Relaxed surfaces of InSbS2 (R-3m)

Miller indices refer to the conventional cell with roughly a = 3.8 Å, c = 25.0 Å. A slab's termination, or an adsorbate's site, needn't be the most stable one. Unless it was free, the lattice is the bulk crystal's, which may come from another functional.

A (01-12) slab (5 In, 10 S and 5 Sb atoms), relaxed in r2SCAN+rVV10 with the first 6 atoms held:
20
Lattice="3.7012 0 0 0 8.5634 0 0 0 28.0894" pbc="T T F"
S 1.851 5.27 11.608
S 0 7.858 13.378
Sb 0 1.882 14.045
In 1.851 6.164 14.045
S 0 4.47 14.712
S 1.851 7.058 16.482
S 0 1.465 7.394
In 1.851 8.323 8.054
S 0 6.567 8.22
Sb 0 3.301 9.032
S 1.851 0.121 10.525
In 0 6.897 10.859
Sb 1.851 2.547 11.284
Sb 1.851 1.217 16.805
In 0 5.431 17.231
S 1.851 3.644 17.564
Sb 0 0.464 19.058
S 0 5.761 19.87
In 1.851 4.005 20.036
S 0 2.299 20.695

A (0 1 -1 11) slab (14 In, 28 S and 14 Sb atoms), relaxed in r2SCAN+rVV10 with the first 18 atoms held:
56
Lattice="7.4024 0 0 1.8506 14.3839 0 0 0 27.2754" pbc="T T F"
In 3.701 7.815 11.79
In 7.402 7.815 11.79
S 1.851 9.538 12.378
S 5.552 9.538 12.378
Sb 3.701 13.698 12.714
Sb 7.402 13.698 12.714
S 3.701 3.474 13.049
S 7.402 3.474 13.049
In 1.851 5.196 13.638
In 5.552 5.196 13.638
S 3.701 6.919 14.226
S 7.402 6.919 14.226
Sb 1.851 11.079 14.562
Sb 5.552 11.079 14.562
S 1.851 0.855 14.897
S 5.552 0.855 14.897
In 3.701 2.577 15.486
In 7.402 2.577 15.486
S 1.858 11.57 7.423
S 5.54 11.57 7.428
Sb 7.409 6.819 7.658
In 3.698 13.124 8.296
In 7.402 13.068 8.326
S 3.717 0.492 8.725
S 7.385 0.496 8.723
Sb 1.451 4.735 9.12
Sb 5.954 4.739 9.115
S 7.401 8.626 9.302
S 3.694 8.666 9.338
In 1.941 10.436 9.759
In 5.456 10.429 9.771
S 7.401 11.964 10.586
S 3.701 12.13 10.608
Sb 3.696 1.168 11.14
S 1.817 6.057 11.127
S 5.585 6.057 11.125
Sb 7.408 1.181 11.152
S 5.585 4.335 16.148
Sb 3.706 9.224 16.136
Sb 7.397 9.212 16.123
S 1.817 4.336 16.151
S 5.552 12.647 16.667
S 1.852 12.813 16.689
In 3.797 14.348 17.505
In 7.312 14.34 17.516
S 3.708 1.727 17.937
S 7.403 1.767 17.973
Sb 1.448 5.654 18.16
Sb 5.952 5.657 18.155
S 3.685 9.901 18.551
S 7.419 9.897 18.553
In 1.851 11.709 18.949
In 5.554 11.652 18.979
Sb 7.396 3.574 19.618
S 3.713 13.207 19.847
S 7.395 13.207 19.853

A (01-15) slab (12 In, 24 S and 12 Sb atoms), relaxed in r2SCAN+rVV10 with the first 18 atoms held:
48
Lattice="7.4024 0 0 1.8506 9.8643 0 0 0 30.5075" pbc="T T F"
Sb 3.701 6.985 12.559
Sb 7.402 6.985 12.559
S 1.851 3.002 13.807
S 5.552 3.002 13.807
In 3.701 1.185 13.906
In 7.402 1.185 13.906
S 3.701 9.231 14.006
S 7.402 9.231 14.006
Sb 1.851 5.249 15.254
Sb 5.552 5.249 15.254
S 3.701 1.267 16.501
S 7.402 1.267 16.501
In 3.701 9.313 16.601
In 7.402 9.313 16.601
S 1.851 7.495 16.701
S 5.552 7.495 16.701
Sb 3.701 3.513 17.948
Sb 7.402 3.513 17.948
Sb 5.671 0.474 7.739
S 5.44 6.294 7.752
S 1.575 6.798 8.009
S 1.848 3.23 8.34
S 5.518 2.772 8.541
In 7.324 4.883 8.486
In 3.45 5.157 8.566
Sb 5.854 8.914 9.7
Sb 8.883 8.706 9.769
In 1.811 2.97 11.01
S 7.354 4.809 11.037
S 3.684 4.762 11.07
S 3.716 1.097 11.225
In 5.561 2.934 11.157
S 7.415 1.182 11.301
S 7.39 9.316 19.206
S 3.686 9.4 19.283
S 3.718 5.736 19.438
In 1.841 7.564 19.35
S 7.451 5.688 19.47
In 5.591 7.528 19.498
Sb 5.922 1.791 20.739
Sb 1.549 1.584 20.807
In 3.952 5.341 21.941
In 7.481 5.615 22.022
S 1.885 7.726 21.967
S 5.555 7.268 22.168
S 5.827 3.699 22.499
Sb 7.283 0.159 22.768
S 1.962 4.204 22.755
